Relaxed structures from a DFT study of the aqueous cleavage of the Si-O bond of Si(OH)3-OSiH3 (a cluster model of SiO2) by HCl; 3 further explicit waters, its parts already together

They can include metastable forms and fragments. Learned potentials proposed many of the starting structures.

The reactants' complex (1 Cl, 13 H, 7 O and 2 Si atoms, singlet), relaxed in B3LYP-D4 in a continuum of water:
23
pbc="F F F"
O 0.468 1.189 0.356
Si -0.961 0.866 -0.429
O -0.542 0.022 -1.754
O -2 0.096 0.558
O -1.686 2.234 -0.88
Si -1.641 3.719 -1.594
Cl -1.164 -2.799 1.317
O 0.811 -2.275 -1.029
O 1.439 -1.795 2.697
O 2.239 -0.771 0.532
H 0.432 1.654 1.208
H -0.06 -0.83 -1.636
H -1.767 -0.822 0.848
H -0.506 4.501 -1.05
H -1.482 3.561 -3.059
H -2.919 4.404 -1.295
H 1.106 -3.011 -1.588
H 1.658 0.049 0.459
H 0.18 -2.651 -0.364
H 1.968 -2.546 3.013
H 0.588 -2.187 2.373
H 1.841 -1.418 -0.144
H 1.998 -1.19 1.46

The products' complex (1 Cl, 13 H, 7 O and 2 Si atoms, singlet), relaxed in B3LYP-D4 in a continuum of water:
23
pbc="F F F"
O 0.256 -0.05 0.82
Si -0.421 1.44 0.778
O 0.729 2.569 0.739
O -1.39 1.752 2.034
O 2.129 -0.528 -1.082
Si 1.644 -1.407 -2.404
Cl -1.549 1.517 -0.982
O -1.493 -2.059 1.137
O 2.687 2.194 -1.02
O -3.112 -0.225 2.508
H -0.345 -0.84 0.914
H 1.465 2.489 0.064
H -2.091 1.071 2.249
H 0.491 -0.762 -3.081
H 1.257 -2.784 -2.008
H 2.806 -1.448 -3.319
H -1.176 -2.823 1.647
H 2.596 1.224 -1.171
H -1.834 -2.43 0.307
H 1.474 -0.421 -0.346
H 2.507 2.602 -1.881
H -3.965 -0.116 2.06
H -2.667 -0.967 2.039

An intermediate (1 Cl, 13 H, 7 O and 2 Si atoms, singlet), relaxed in B3LYP-D4 in a continuum of water:
23
pbc="F F F"
O 2.259 -0.679 -1.687
Si 1.857 -0.455 -0.098
O 1.891 -1.711 0.978
O 1.368 1.06 0.391
O 0.094 -0.881 -0.397
Si -0.841 -2.05 0.394
Cl 4.063 0.074 0.363
O -0.935 1.65 1.789
O -2.687 1.829 -0.273
O -1.139 0.536 -1.956
H 1.546 -1.028 -2.245
H 2.728 -1.857 1.443
H 2.089 1.654 0.649
H -0.889 -1.774 1.843
H -2.187 -1.888 -0.2
H -0.317 -3.4 0.111
H -2.099 1.802 0.527
H -1.12 0.924 2.403
H -1.749 1.102 -1.387
H -0.101 1.395 1.329
H -2.843 2.77 -0.448
H -0.542 1.15 -2.414
H -0.446 -0.225 -1.117
